Relaxed structures: R32 Ni3Se2(10-11) on Cmmm Ta5B6(111)

6 cells of Ni3Se2(10-11) on 2 of Ta5B6(111), with [2-1-1-3] along [10-1]; the film is strained by +0.9% and −2.9% in the plane and +1.1% along its normal. The learned potential PET-MAD placed the film on the substrate, for up to three pairs of terminations. DFT then relaxed up to 6 Å on each side of the interface, with the rest of the substrate held and the rest of the film rigid, and the same atoms of each slab alone.

The interface (72 B, 54 Ni, 36 Se and 60 Ta atoms), relaxed in r2SCAN+rVV10:
222
Lattice="-9.0835 0 0 -3.4563 -11.3575 0 0 0 38.4" pbc="T T F"
B -7.385 -0.5 6.628
B -2.843 -0.5 6.628
B -7.384 -2.179 6.797
B -2.842 -2.179 6.797
Ta -5.143 -1.334 6.794
Ta -0.601 -1.334 6.794
B -9.656 -7.582 7.302
B -5.115 -7.582 7.302
B -11.94 -10.693 7.38
B -7.399 -10.693 7.38
Ta -7.393 -8.215 7.351
Ta -2.851 -8.215 7.351
Ta -9.658 -10.019 7.532
Ta -5.116 -10.019 7.532
B -8.484 -3.186 7.745
B -3.942 -3.186 7.745
Ta -6.208 -3.805 8.024
Ta -1.667 -3.805 8.024
B -10.737 -6.33 8.072
B -6.195 -6.33 8.072
Ta -8.474 -5.649 8.197
Ta -3.932 -5.649 8.197
B -5.025 -0.238 8.806
B -0.483 -0.238 8.806
Ta -7.316 -1.129 8.934
Ta -2.774 -1.129 8.934
B -9.565 -2.025 8.98
B -5.023 -2.025 8.98
B -7.297 -7.277 9.484
B -2.755 -7.277 9.484
Ta -9.569 -8.006 9.588
Ta -5.027 -8.006 9.588
Ta -11.845 -9.797 9.726
Ta -7.303 -9.797 9.726
B -9.58 -10.521 9.808
B -5.038 -10.521 9.808
Ta -8.388 -3.599 10.238
Ta -3.846 -3.599 10.238
B -6.123 -2.877 10.171
B -1.581 -2.877 10.171
Ta -10.659 -5.402 10.415
Ta -6.117 -5.402 10.415
B -8.387 -6.125 10.493
B -3.846 -6.125 10.493
B -7.217 -0.017 11.047
B -2.675 -0.017 11.047
Ta -4.946 -0.907 11.128
Ta -0.404 -0.907 11.128
B -7.215 -1.796 11.223
B -2.674 -1.796 11.223
B -9.481 -7.041 11.745
B -4.939 -7.041 11.745
Ta -7.213 -7.781 11.807
Ta -2.671 -7.781 11.807
Ta -9.483 -9.577 11.987
Ta -4.942 -9.577 11.987
B -11.754 -10.292 12.059
B -7.213 -10.292 12.059
B -8.298 -2.652 12.432
B -3.756 -2.652 12.432
Ta -6.027 -3.367 12.503
Ta -1.485 -3.367 12.503
Ta -8.298 -5.162 12.684
Ta -3.756 -5.162 12.684
B -10.569 -5.888 12.757
B -6.027 -5.888 12.757
B -8.298 -11.146 13.284
B -3.756 -11.146 13.284
Ta -7.112 -0.68 13.374
Ta -2.571 -0.68 13.374
B -9.383 -1.571 13.463
B -4.842 -1.571 13.463
B -7.113 -6.829 13.991
B -2.571 -6.829 13.991
Ta -9.383 -7.555 14.064
Ta -4.842 -7.555 14.064
Ta -11.651 -9.352 14.239
Ta -7.11 -9.349 14.24
B -9.384 -10.071 14.322
B -4.841 -10.07 14.32
Ta -8.191 -3.146 14.745
Ta -3.648 -3.141 14.743
B -5.924 -2.415 14.68
B -1.381 -2.416 14.679
Ta -10.462 -4.943 14.941
Ta -5.919 -4.945 14.939
B -8.194 -5.672 15.017
B -3.648 -5.681 15.012
B -10.47 -10.913 15.553
B -5.922 -10.913 15.555
Ta -0.184 -0.454 15.623
Ta -4.725 -0.446 15.624
B -7.01 -1.347 15.719
B -2.457 -1.341 15.721
Ta -2.471 -7.331 16.347
B -9.288 -6.607 16.29
B -4.749 -6.602 16.272
Ta -7.023 -7.322 16.351
Ta -9.287 -9.108 16.508
Ta -4.739 -9.108 16.5
B -11.564 -9.831 16.586
B -7.011 -9.812 16.574
B -8.094 -2.198 16.93
B -3.537 -2.202 16.929
Ta -5.816 -2.924 17.001
Ta -1.275 -2.923 17
Ta -8.103 -4.698 17.189
Ta -3.555 -4.705 17.178
B -10.357 -5.448 17.283
B -5.824 -5.438 17.276
B -8.074 -10.667 17.756
B -3.532 -10.696 17.833
Ta -6.921 -0.239 17.832
B -4.598 -1.128 17.915
Ta -2.342 -0.201 17.858
B -9.143 -1.092 17.997
B -2.385 -6.358 18.491
B -6.927 -6.316 18.494
Ta -4.685 -7.108 18.603
B -9.24 -9.732 18.745
Ta -9.222 -7.08 18.688
B -4.688 -9.62 18.756
Ta -11.486 -8.932 18.836
Ta -6.931 -8.927 18.803
B -1.133 -2.005 19.069
B -5.721 -1.909 19.072
Ta -8.009 -2.64 19.308
Ta -3.437 -2.626 19.281
B -7.98 -5.115 19.422
B -3.433 -5.12 19.376
Ta -10.302 -4.468 19.497
Ta -5.729 -4.419 19.452
Ni -4.714 -0.051 19.601
Ni -2.504 -6.815 20.431
Ni -5.386 -10.237 20.542
Ni -7.025 -6.588 20.493
Se -12.072 -10.563 20.925
Ni -0.852 -1.22 20.851
Se -8.433 -8.413 20.992
Se -4.765 -6.589 21.247
Ni -3.517 -4.565 21.217
Se -3.154 -0.861 21.201
Se -6.454 -2.668 21.431
Ni -9.469 -6.521 21.799
Ni -7.649 -10.351 21.942
Ni -3.812 -8.6 21.891
Se -9.627 -4.224 21.92
Ni -7.765 -0.949 22.133
Ni -5.89 -4.79 22.176
Ni -2.244 -2.749 22.221
Se -5.749 -9.439 23.102
Se -11.199 -7.546 23.113
Ni -3.849 -10.762 23.169
Ni -9.326 -8.894 23.162
Ni -2.15 -5.193 23.227
Ni -4.11 -1.328 23.247
Se -9.412 -11.235 23.261
Ni -5.723 -7.142 23.257
Se -7.598 -5.801 23.322
Ni -7.808 -3.382 23.254
Se -4.058 -3.721 23.373
Se -9.565 -1.677 23.433
Se -11.991 -10.352 25.32
Ni -5.24 -10.326 25.294
Se -8.384 -8.515 25.315
Ni -10.704 -8.421 25.302
Se -4.752 -6.617 25.333
Se -10.245 -4.728 25.334
Se -6.68 -2.828 25.297
Ni -5.411 -0.864 25.331
Se -3.083 -0.906 25.338
Ni -7.079 -6.617 25.403
Ni -3.484 -4.684 25.387
Ni -8.999 -2.778 25.391
Ni -7.504 -10.391 26.396
Ni -3.9 -8.498 26.396
Ni -9.379 -6.605 26.396
Ni -5.775 -4.712 26.396
Ni -2.172 -2.819 26.396
Ni -7.651 -0.927 26.396
Se -9.344 -11.294 27.5
Ni -3.852 -10.83 27.45
Se -5.74 -9.402 27.5
Ni -9.332 -8.937 27.45
Se -11.22 -7.509 27.5
Ni -5.728 -7.045 27.45
Se -7.616 -5.616 27.5
Ni -2.124 -5.152 27.45
Se -4.012 -3.723 27.5
Ni -7.604 -3.259 27.45
Se -9.492 -1.83 27.5
Ni -4 -1.366 27.45
Se -11.931 -10.423 29.534
Ni -5.221 -10.33 29.55
Se -8.327 -8.53 29.534
Ni -10.701 -8.437 29.55
Se -4.723 -6.637 29.534
Ni -7.097 -6.544 29.55
Se -10.203 -4.744 29.534
Ni -3.493 -4.652 29.55
Se -6.599 -2.851 29.534
Ni -8.973 -2.759 29.55
Se -2.995 -0.959 29.534
Ni -5.369 -0.866 29.55
Ni -7.438 -10.439 30.654
Ni -3.834 -8.546 30.654
Ni -9.313 -6.653 30.654
Ni -5.709 -4.76 30.654
Ni -2.106 -2.867 30.654
Ni -7.585 -0.974 30.654
Ni -3.888 -11.006 31.506
Ni -9.367 -9.113 31.506
Ni -5.763 -7.22 31.506
Ni -2.159 -5.327 31.506
Ni -7.639 -3.434 31.506
Ni -4.035 -1.542 31.506
Se -5.625 -9.505 31.841
Se -11.105 -7.612 31.841
Se -7.501 -5.72 31.841
Se -3.897 -3.827 31.841
Se -9.377 -1.934 31.841
Se -5.773 -0.041 31.841

The slab of Cmmm Ta5B6(111) alone (72 B and 60 Ta atoms), relaxed in r2SCAN+rVV10:
132
Lattice="-9.0835 0 0 -3.4563 -11.3575 0 0 0 25.92" pbc="T T F"
B -7.385 -0.5 6.557
B -2.843 -0.5 6.557
B -7.384 -2.179 6.726
B -2.842 -2.179 6.726
Ta -5.143 -1.334 6.722
Ta -0.601 -1.334 6.722
B -9.656 -7.582 7.23
B -5.115 -7.582 7.23
B -11.94 -10.693 7.309
B -7.399 -10.693 7.309
Ta -7.393 -8.215 7.279
Ta -2.851 -8.215 7.279
Ta -9.658 -10.019 7.46
Ta -5.116 -10.019 7.46
B -8.484 -3.186 7.673
B -3.942 -3.186 7.673
B -10.737 -6.33 8
B -6.195 -6.33 8
Ta -6.208 -3.805 7.953
Ta -1.667 -3.805 7.953
Ta -8.474 -5.649 8.125
Ta -3.932 -5.649 8.125
B -5.025 -0.238 8.735
B -0.483 -0.238 8.735
B -9.565 -2.025 8.909
B -5.023 -2.025 8.909
Ta -7.316 -1.129 8.863
Ta -2.774 -1.129 8.863
B -7.297 -7.277 9.412
B -2.755 -7.277 9.412
Ta -9.569 -8.006 9.516
Ta -5.027 -8.006 9.516
B -9.58 -10.521 9.736
B -5.038 -10.521 9.736
Ta -11.845 -9.797 9.654
Ta -7.303 -9.797 9.654
B -6.123 -2.877 10.099
B -1.581 -2.877 10.099
Ta -8.388 -3.599 10.166
Ta -3.846 -3.599 10.166
Ta -10.659 -5.402 10.344
Ta -6.117 -5.402 10.344
B -8.387 -6.125 10.421
B -3.846 -6.125 10.421
B -7.217 -0.017 10.975
B -2.675 -0.017 10.975
Ta -4.946 -0.907 11.056
Ta -0.404 -0.907 11.056
B -7.215 -1.796 11.152
B -2.674 -1.796 11.152
Ta -7.213 -7.781 11.735
Ta -2.671 -7.781 11.735
B -9.481 -7.041 11.673
B -4.939 -7.041 11.673
Ta -9.483 -9.577 11.915
Ta -4.942 -9.577 11.915
B -11.754 -10.292 11.987
B -7.213 -10.292 11.987
Ta -6.027 -3.367 12.432
Ta -1.485 -3.367 12.432
B -8.298 -2.652 12.36
B -3.756 -2.652 12.36
Ta -8.298 -5.162 12.612
Ta -3.756 -5.162 12.612
B -10.569 -5.888 12.685
B -6.027 -5.888 12.685
B -8.298 -11.146 13.213
B -3.756 -11.146 13.213
Ta -7.112 -0.68 13.302
Ta -2.571 -0.68 13.302
B -9.383 -1.571 13.391
B -4.842 -1.571 13.391
B -7.113 -6.829 13.919
B -2.571 -6.829 13.919
Ta -9.383 -7.555 13.992
Ta -4.842 -7.555 13.992
B -9.386 -10.078 14.249
B -4.844 -10.078 14.249
Ta -11.647 -9.354 14.173
Ta -7.106 -9.354 14.173
B -5.928 -2.409 14.611
B -1.386 -2.409 14.611
Ta -8.195 -3.134 14.675
Ta -3.654 -3.134 14.675
B -8.188 -5.673 14.93
B -3.647 -5.673 14.93
Ta -10.458 -4.933 14.857
Ta -5.916 -4.933 14.857
B -10.472 -10.921 15.505
B -5.93 -10.921 15.505
Ta -4.734 -0.448 15.584
Ta -0.192 -0.448 15.584
B -7.013 -1.338 15.674
B -2.471 -1.338 15.674
B -9.287 -6.6 16.174
B -4.745 -6.6 16.174
Ta -7.008 -7.326 16.267
Ta -2.466 -7.326 16.267
Ta -9.281 -9.117 16.417
Ta -4.739 -9.117 16.417
B -11.567 -9.843 16.522
B -7.025 -9.843 16.522
Ta -5.828 -2.933 16.918
Ta -1.287 -2.933 16.918
B -8.109 -2.199 16.878
B -3.567 -2.199 16.878
Ta -8.094 -4.716 17.094
Ta -3.552 -4.716 17.094
B -10.361 -5.433 17.171
B -5.819 -5.433 17.172
Ta -6.917 -0.231 17.818
Ta -2.375 -0.231 17.818
B -8.107 -10.697 17.931
B -3.565 -10.697 17.931
B -9.192 -1.098 18.096
B -4.65 -1.098 18.096
Ta -9.207 -7.086 18.456
Ta -4.665 -7.086 18.456
Ta -11.442 -8.893 18.635
Ta -6.9 -8.893 18.635
B -9.207 -9.535 18.72
B -4.666 -9.535 18.72
B -6.953 -6.419 18.66
B -2.411 -6.419 18.66
Ta -7.989 -2.745 19.124
Ta -3.447 -2.745 19.124
B -5.736 -2.099 19.112
B -1.194 -2.1 19.112
Ta -10.281 -4.501 19.295
Ta -5.739 -4.501 19.295
B -8.032 -5.136 19.398
B -3.49 -5.136 19.398

The strained slab of R32 Ni3Se2(10-11) alone (54 Ni and 36 Se atoms), relaxed in r2SCAN+rVV10:
90
Lattice="-9.0835 0 0 -3.4563 -11.3575 0 0 0 24" pbc="T T F"
Se -12.146 -10.395 6.584
Se -8.542 -8.502 6.584
Se -4.938 -6.609 6.584
Se -10.418 -4.716 6.584
Se -6.814 -2.823 6.583
Se -3.21 -0.931 6.583
Ni -5.323 -10.467 6.877
Ni -10.802 -8.573 6.878
Ni -7.199 -6.681 6.877
Ni -3.595 -4.788 6.877
Ni -9.075 -2.895 6.878
Ni -5.47 -1.002 6.877
Ni -7.604 -10.368 7.726
Ni -4 -8.475 7.727
Ni -9.479 -6.582 7.727
Ni -5.875 -4.69 7.726
Ni -2.272 -2.797 7.726
Ni -7.751 -0.904 7.726
Ni -3.869 -10.783 8.821
Ni -9.349 -8.89 8.821
Ni -5.745 -6.997 8.821
Ni -2.141 -5.104 8.821
Ni -7.621 -3.212 8.821
Ni -4.017 -1.319 8.821
Se -9.421 -11.256 8.876
Se -5.817 -9.363 8.876
Se -11.297 -7.47 8.876
Se -7.693 -5.577 8.876
Se -4.089 -3.684 8.876
Se -9.569 -1.791 8.876
Se -11.989 -10.361 10.908
Ni -5.229 -10.318 10.931
Se -8.385 -8.469 10.908
Ni -10.708 -8.425 10.931
Se -4.781 -6.576 10.908
Ni -7.104 -6.532 10.931
Se -10.26 -4.683 10.908
Ni -3.501 -4.64 10.931
Se -6.657 -2.79 10.908
Ni -8.98 -2.747 10.931
Ni -5.376 -0.854 10.931
Se -3.053 -0.897 10.908
Ni -7.503 -10.358 11.982
Ni -3.9 -8.465 11.982
Ni -9.379 -6.572 11.982
Ni -5.775 -4.679 11.982
Ni -2.171 -2.787 11.982
Ni -7.651 -0.894 11.982
Ni -3.852 -10.797 13.036
Ni -9.332 -8.905 13.036
Ni -5.728 -7.012 13.036
Ni -2.124 -5.119 13.036
Ni -7.604 -3.226 13.036
Ni -4 -1.333 13.036
Se -9.344 -11.262 13.086
Se -5.74 -9.369 13.086
Se -11.22 -7.476 13.086
Se -7.616 -5.583 13.086
Se -4.012 -3.69 13.086
Se -9.491 -1.797 13.086
Se -11.931 -10.39 15.119
Ni -5.221 -10.297 15.136
Se -8.327 -8.497 15.119
Ni -10.701 -8.405 15.136
Se -4.723 -6.604 15.119
Ni -7.097 -6.512 15.136
Se -10.203 -4.712 15.119
Ni -3.493 -4.619 15.136
Se -6.599 -2.819 15.119
Ni -8.972 -2.726 15.136
Se -2.995 -0.926 15.119
Ni -5.368 -0.833 15.136
Ni -7.437 -10.406 16.24
Ni -3.833 -8.513 16.24
Ni -9.313 -6.62 16.24
Ni -5.709 -4.727 16.24
Ni -2.105 -2.834 16.24
Ni -7.585 -0.941 16.24
Ni -3.887 -10.973 17.092
Ni -9.367 -9.08 17.092
Ni -5.763 -7.187 17.092
Ni -2.159 -5.295 17.092
Ni -7.639 -3.402 17.092
Ni -4.035 -1.509 17.092
Se -5.625 -9.473 17.427
Se -11.104 -7.58 17.427
Se -7.501 -5.687 17.427
Se -3.897 -3.794 17.427
Se -9.376 -1.901 17.427
Se -5.773 -0.008 17.427

The interface (72 B, 54 Ni, 36 Se and 60 Ta atoms), relaxed in r2SCAN+rVV10:
222
Lattice="-9.0835 0 0 -3.4563 -11.3575 0 0 0 38.4" pbc="T T F"
Ta -7.391 -8.222 6.741
Ta -2.849 -8.222 6.741
B -9.658 -7.585 6.677
B -5.116 -7.585 6.677
Ta -9.678 -9.993 6.92
Ta -5.136 -9.993 6.92
B -11.931 -10.635 6.96
B -7.389 -10.635 6.96
B -8.471 -3.192 7.342
B -3.929 -3.192 7.342
Ta -6.231 -3.838 7.421
Ta -1.689 -3.838 7.421
B -10.735 -6.329 7.463
B -6.193 -6.329 7.463
Ta -8.472 -5.635 7.589
Ta -3.93 -5.635 7.589
B -5.023 -0.267 7.977
B -0.482 -0.267 7.977
B -9.57 -2.037 8.143
B -5.028 -2.037 8.143
Ta -7.303 -1.131 8.263
Ta -2.761 -1.131 8.263
B -7.302 -7.288 8.869
B -2.76 -7.288 8.869
Ta -9.572 -8.021 8.967
Ta -5.03 -8.021 8.967
Ta -11.84 -9.791 9.139
Ta -7.298 -9.791 9.139
B -9.564 -10.536 9.176
B -5.022 -10.536 9.176
B -6.106 -2.866 9.534
B -1.564 -2.866 9.534
Ta -8.383 -3.6 9.643
Ta -3.841 -3.6 9.643
Ta -10.66 -5.396 9.791
Ta -6.118 -5.396 9.791
B -8.39 -6.127 9.871
B -3.848 -6.127 9.871
B -7.212 -0.027 10.391
B -2.67 -0.027 10.391
Ta -4.943 -0.914 10.463
Ta -0.402 -0.914 10.463
B -7.211 -1.798 10.564
B -2.67 -1.798 10.564
B -9.482 -7.044 11.117
B -4.94 -7.044 11.117
Ta -7.21 -7.779 11.194
Ta -2.668 -7.779 11.194
B -11.755 -10.31 11.438
B -7.213 -10.31 11.438
Ta -9.485 -9.586 11.367
Ta -4.943 -9.586 11.367
B -8.298 -2.652 11.799
B -3.756 -2.652 11.799
Ta -6.027 -3.367 11.871
Ta -1.485 -3.367 11.871
B -10.569 -5.888 12.124
B -6.027 -5.888 12.124
Ta -8.298 -5.162 12.051
Ta -3.756 -5.162 12.051
B -8.298 -11.146 12.652
B -3.756 -11.146 12.652
Ta -7.112 -0.68 12.741
Ta -2.571 -0.68 12.741
B -9.383 -1.571 12.831
B -4.842 -1.571 12.831
Ta -9.383 -7.555 13.431
Ta -4.842 -7.555 13.431
B -7.113 -6.829 13.359
B -2.571 -6.829 13.359
Ta -11.654 -9.35 13.612
Ta -7.112 -9.35 13.612
B -9.383 -10.065 13.684
B -4.842 -10.065 13.684
Ta -8.195 -3.136 14.128
Ta -3.652 -3.14 14.134
B -5.927 -2.425 14.057
B -1.385 -2.425 14.057
Ta -10.463 -4.936 14.311
Ta -5.921 -4.938 14.311
B -8.199 -5.669 14.384
B -3.655 -5.67 14.387
B -10.466 -10.917 14.888
B -5.923 -10.92 14.897
Ta -4.729 -0.464 14.974
Ta -0.19 -0.453 14.982
B -2.461 -1.354 15.084
B -7.006 -1.346 15.08
B -9.291 -6.586 15.63
B -4.74 -6.596 15.643
Ta -7.008 -7.315 15.704
Ta -2.465 -7.312 15.705
B -11.551 -9.824 15.947
B -7.014 -9.836 15.93
Ta -9.287 -9.115 15.86
Ta -4.745 -9.117 15.87
B -8.098 -2.194 16.325
B -3.546 -2.216 16.339
Ta -5.826 -2.917 16.395
Ta -1.283 -2.916 16.406
B -5.822 -5.441 16.649
Ta -8.101 -4.699 16.564
Ta -3.547 -4.714 16.576
B -10.366 -5.448 16.655
B -8.091 -10.687 17.123
B -3.541 -10.677 17.138
Ta -6.878 -0.217 17.185
Ta -2.345 -0.24 17.212
B -9.174 -1.102 17.334
B -4.614 -1.125 17.334
B -6.915 -6.35 17.867
Ta -9.198 -7.106 17.955
Ta -4.661 -7.089 17.958
B -2.367 -6.374 17.963
Ta -11.465 -8.896 18.119
Ta -6.918 -8.896 18.085
B -9.153 -9.586 18.241
B -4.647 -9.588 18.222
B -5.705 -1.948 18.542
B -1.164 -1.922 18.601
Ta -3.466 -2.709 18.712
Ta -8.001 -2.645 18.678
B -8.045 -5.183 18.785
B -3.473 -5.221 18.796
Ta -10.274 -4.5 18.901
Ta -5.754 -4.503 18.853
B -10.215 -10.462 19.339
B -5.747 -10.464 19.264
Ta -12.498 -11.318 19.415
Ta -7.951 -11.334 19.39
B -6.76 -0.788 19.441
B -2.219 -0.851 19.571
Ni -7.155 -6.81 19.808
Ni -5.837 -2.176 20.521
Ni -8.068 -4.432 20.569
Se -9.408 -7.383 20.705
Ni -3.627 -5.283 20.762
Ni -10.779 -9.32 20.912
Se -3.947 -8.963 21.038
Se -2.167 -3.558 21.097
Ni -5.356 -10.933 21.151
Ni -3.331 -1.646 21.247
Se -5.94 -5.392 21.26
Se -8.124 -1.949 21.39
Ni -10.163 -5.468 21.773
Ni -8.381 -9.093 21.875
Se -4.778 -0.026 21.915
Ni -12.115 -11.029 22.104
Ni -4.854 -7.189 22.13
Ni -6.673 -3.516 22.399
Ni -8.535 -6.892 23.065
Se -2.909 -6.294 23.115
Ni -1.154 -2.951 23.097
Ni -6.65 -1.045 23.124
Se -10.356 -10.011 23.232
Ni -3.067 -8.621 23.162
Se -6.639 -8.196 23.212
Ni -4.765 -4.943 23.211
Se -1.361 -0.6 23.235
Ni -6.656 -10.492 23.253
Se -8.546 -4.597 23.288
Se -4.771 -2.649 23.252
Se -2.24 -3.428 25.248
Se -7.717 -1.543 25.229
Se -7.635 -11.018 25.312
Ni -5.291 -11.039 25.319
Ni -10.782 -9.137 25.328
Se -4.011 -9.104 25.268
Ni -7.161 -7.277 25.285
Se -9.477 -7.234 25.266
Se -5.836 -5.351 25.281
Ni -3.491 -5.388 25.279
Ni -9.021 -3.481 25.289
Ni -5.395 -1.623 25.278
Ni -12.082 -11.012 26.341
Ni -8.478 -9.119 26.341
Ni -4.874 -7.226 26.341
Ni -10.354 -5.333 26.341
Ni -6.75 -3.44 26.341
Ni -3.146 -1.547 26.341
Ni -6.65 -10.573 27.395
Se -10.242 -10.108 27.445
Ni -3.046 -8.68 27.395
Se -6.638 -8.216 27.445
Ni -8.525 -6.787 27.395
Se -3.034 -6.323 27.445
Ni -4.922 -4.894 27.395
Se -8.513 -4.43 27.445
Ni -1.318 -3.001 27.395
Se -4.91 -2.537 27.445
Ni -6.797 -1.108 27.395
Se -1.306 -0.644 27.445
Ni -5.281 -11.073 29.494
Se -7.654 -10.98 29.478
Ni -10.761 -9.18 29.494
Se -4.051 -9.087 29.478
Ni -7.157 -7.287 29.494
Se -9.53 -7.194 29.478
Ni -3.553 -5.394 29.494
Se -5.926 -5.301 29.478
Ni -9.032 -3.501 29.494
Se -2.322 -3.408 29.478
Ni -5.428 -1.608 29.494
Se -7.802 -1.515 29.478
Ni -12.148 -10.964 30.598
Ni -8.544 -9.071 30.598
Ni -4.94 -7.178 30.598
Ni -10.42 -5.286 30.598
Ni -6.816 -3.393 30.598
Ni -3.212 -1.5 30.598
Ni -6.614 -10.397 31.451
Ni -3.011 -8.504 31.451
Ni -8.49 -6.611 31.451
Ni -4.886 -4.718 31.451
Ni -1.282 -2.825 31.451
Ni -6.762 -0.932 31.451
Se -10.357 -10.005 31.786
Se -6.753 -8.112 31.786
Se -3.149 -6.219 31.786
Se -8.628 -4.326 31.786
Se -5.024 -2.433 31.786
Se -1.421 -0.54 31.786

The slab of Cmmm Ta5B6(111) alone (72 B and 60 Ta atoms), relaxed in r2SCAN+rVV10:
132
Lattice="-9.0835 0 0 -3.4563 -11.3575 0 0 0 25.92" pbc="T T F"
Ta -7.391 -8.222 6.619
Ta -2.849 -8.222 6.619
B -9.658 -7.585 6.555
B -5.116 -7.585 6.555
B -11.931 -10.635 6.838
B -7.389 -10.635 6.838
Ta -9.678 -9.993 6.799
Ta -5.136 -9.993 6.799
B -8.471 -3.192 7.22
B -3.929 -3.192 7.22
B -10.735 -6.329 7.341
B -6.193 -6.329 7.341
Ta -6.231 -3.838 7.299
Ta -1.689 -3.838 7.299
Ta -8.472 -5.635 7.467
Ta -3.93 -5.635 7.467
B -5.023 -0.267 7.855
B -0.482 -0.267 7.855
B -9.57 -2.037 8.021
B -5.028 -2.037 8.021
Ta -7.303 -1.131 8.142
Ta -2.761 -1.131 8.142
B -7.302 -7.288 8.747
B -2.76 -7.288 8.747
Ta -9.572 -8.021 8.845
Ta -5.03 -8.021 8.845
Ta -11.84 -9.791 9.017
Ta -7.298 -9.791 9.017
B -9.564 -10.536 9.054
B -5.022 -10.536 9.054
B -6.106 -2.866 9.412
B -1.564 -2.866 9.412
Ta -8.383 -3.6 9.521
Ta -3.841 -3.6 9.521
B -8.39 -6.127 9.75
B -3.848 -6.127 9.75
Ta -10.66 -5.396 9.669
Ta -6.118 -5.396 9.669
Ta -4.943 -0.914 10.341
Ta -0.402 -0.914 10.341
B -7.212 -0.027 10.269
B -2.67 -0.027 10.269
B -7.211 -1.798 10.442
B -2.67 -1.798 10.442
B -9.482 -7.044 10.995
B -4.94 -7.044 10.995
Ta -7.21 -7.779 11.072
Ta -2.668 -7.779 11.072
Ta -9.485 -9.586 11.245
Ta -4.943 -9.586 11.245
B -11.755 -10.31 11.316
B -7.213 -10.31 11.316
Ta -6.027 -3.367 11.749
Ta -1.485 -3.367 11.749
B -8.298 -2.652 11.678
B -3.756 -2.652 11.678
Ta -8.298 -5.162 11.93
Ta -3.756 -5.162 11.93
B -10.569 -5.888 12.002
B -6.027 -5.888 12.002
B -8.298 -11.146 12.53
B -3.756 -11.146 12.53
Ta -7.112 -0.68 12.62
Ta -2.571 -0.68 12.62
B -9.383 -1.571 12.709
B -4.842 -1.571 12.709
B -7.113 -6.829 13.237
B -2.571 -6.829 13.237
Ta -9.383 -7.555 13.31
Ta -4.842 -7.555 13.31
Ta -11.654 -9.35 13.49
Ta -7.112 -9.35 13.49
B -9.383 -10.065 13.562
B -4.842 -10.065 13.562
B -5.927 -2.425 13.935
B -1.385 -2.425 13.935
Ta -8.197 -3.14 14.006
Ta -3.655 -3.14 14.006
Ta -10.463 -4.937 14.186
Ta -5.921 -4.937 14.186
B -8.195 -5.677 14.256
B -3.653 -5.677 14.256
B -10.468 -10.918 14.765
B -5.926 -10.918 14.765
B -7.009 -1.352 14.943
B -2.467 -1.352 14.943
Ta -4.731 -0.458 14.856
Ta -0.189 -0.458 14.856
B -9.293 -6.591 15.513
B -4.751 -6.591 15.513
Ta -7.01 -7.313 15.599
Ta -2.468 -7.313 15.599
B -11.551 -9.835 15.831
B -7.01 -9.835 15.831
Ta -9.286 -9.125 15.77
Ta -4.744 -9.125 15.77
B -8.089 -2.206 16.185
B -3.548 -2.206 16.185
Ta -5.823 -2.924 16.274
Ta -1.281 -2.924 16.274
Ta -8.099 -4.72 16.425
Ta -3.557 -4.72 16.425
B -10.366 -5.436 16.506
B -5.825 -5.436 16.506
B -8.097 -10.716 17.002
B -3.555 -10.716 17.003
Ta -6.897 -0.245 17.053
Ta -2.355 -0.245 17.053
B -9.181 -1.124 17.177
B -4.639 -1.124 17.177
Ta -9.22 -7.078 17.805
Ta -4.678 -7.078 17.805
Ta -11.491 -8.94 18.004
Ta -6.95 -8.94 18.004
B -6.973 -6.435 18.02
B -2.431 -6.435 18.02
B -9.22 -9.452 18.427
B -4.678 -9.453 18.425
Ta -8.033 -2.691 18.47
Ta -3.491 -2.691 18.47
Ta -10.298 -4.516 18.638
Ta -5.756 -4.516 18.638
B -8.038 -5.159 18.72
B -3.497 -5.159 18.72
B -5.749 -2.08 18.772
B -1.208 -2.08 18.773
B -10.298 -10.549 19.235
B -5.756 -10.549 19.235
Ta -4.563 -0.035 19.172
Ta -0.021 -0.035 19.172
B -6.845 -0.874 19.387
B -2.304 -0.874 19.387
